Relaxed crystal structures

LaAl3C3 (P63/mmc), relaxed in r2SCAN+rVV10:
{"group": "P6_3/mmc", "cell": {"a": 3.477, "c": 17.928}, "sites": [["La", "2a", 0, 0, 0], ["Al", "4f", "1/3", "2/3", 0.1389], ["Al", "2d", "1/3", "2/3", 0.75], ["C", "4f", "1/3", "2/3", 0.6008], ["C", "2c", "1/3", "2/3", 0.25]]}

YAl3C3 (Pnma), relaxed in r2SCAN+rVV10:
{"group": "Pnma", "cell": {"a": 17.246, "b": 3.417, "c": 5.92}, "sites": [["Y", "4c", 0.0029, 0.25, 0.2494], ["Al", "4c", 0.134, 0.25, 0.5942], ["Al", "4c", 0.2629, 0.25, 0.9145], ["Al", "4c", 0.3651, 0.25, 0.5693], ["C", "4c", 0.0883, 0.25, 0.9145], ["C", "4c", 0.25, 0.25, 0.5814], ["C", "4c", 0.401, 0.25, 0.9166]]}

ScAl3C3 (Pnma), relaxed in r2SCAN+rVV10:
{"group": "Pnma", "cell": {"a": 16.687, "b": 3.342, "c": 5.794}, "sites": [["Sc", "4c", 0.0027, 0.25, 0.2471], ["Al", "4c", 0.1291, 0.25, 0.5926], ["Al", "4c", 0.2618, 0.25, 0.9146], ["Al", "4c", 0.3696, 0.25, 0.5708], ["C", "4c", 0.0823, 0.25, 0.9151], ["C", "4c", 0.2499, 0.25, 0.5815], ["C", "4c", 0.4081, 0.25, 0.9155]]}

DyAl3C3 (Pnma), relaxed in r2SCAN+rVV10:
{"group": "Pnma", "cell": {"a": 17.234, "b": 3.415, "c": 5.916}, "sites": [["Dy", "4c", 0.0028, 0.25, 0.2495], ["Al", "4c", 0.1339, 0.25, 0.5942], ["Al", "4c", 0.263, 0.25, 0.9147], ["Al", "4c", 0.3652, 0.25, 0.5696], ["C", "4c", 0.088, 0.25, 0.9146], ["C", "4c", 0.25, 0.25, 0.5815], ["C", "4c", 0.4011, 0.25, 0.9167]]}

DyAl3C3 (Pbca), relaxed in r2SCAN+rVV10:
{"group": "Pbca", "cell": {"a": 6.832, "b": 5.913, "c": 17.234}, "sites": [["Dy", "8c", 0.1248, 0.2484, 0.999], ["Al", "8c", 0.1327, 0.9112, 0.1346], ["Al", "8c", 0.1246, 0.5826, 0.2609], ["Al", "8c", 0.1172, 0.9213, 0.3662], ["C", "8c", 0.1268, 0.5826, 0.0891], ["C", "8c", 0.1252, 0.9161, 0.2503], ["C", "8c", 0.1238, 0.5835, 0.4025]]}

DyAl3C3 (R3m), relaxed in r2SCAN+rVV10:
{"group": "R3m", "cell": {"a": 3.417, "c": 25.97}, "sites": [["Dy", "3a", 0, 0, 0.3333], ["Al", "3a", 0, 0, 0.7566], ["Al", "3a", 0, 0, 0.1581], ["Al", "3a", 0, 0, 0.9118], ["C", "3a", 0, 0, 0.0687], ["C", "3a", 0, 0, 0.8353], ["C", "3a", 0, 0, 0.6113]]}

DyAl3C3 (P-6m2), relaxed in r2SCAN+rVV10:
{"group": "P-6m2", "cell": {"a": 3.39, "c": 8.7}, "sites": [["Dy", "1a", 0, 0, 0], ["Al", "1d", "1/3", "2/3", 0.5], ["Al", "2i", "2/3", "1/3", 0.2697], ["C", "1f", "2/3", "1/3", 0.5], ["C", "2h", "1/3", "2/3", 0.1894]]}
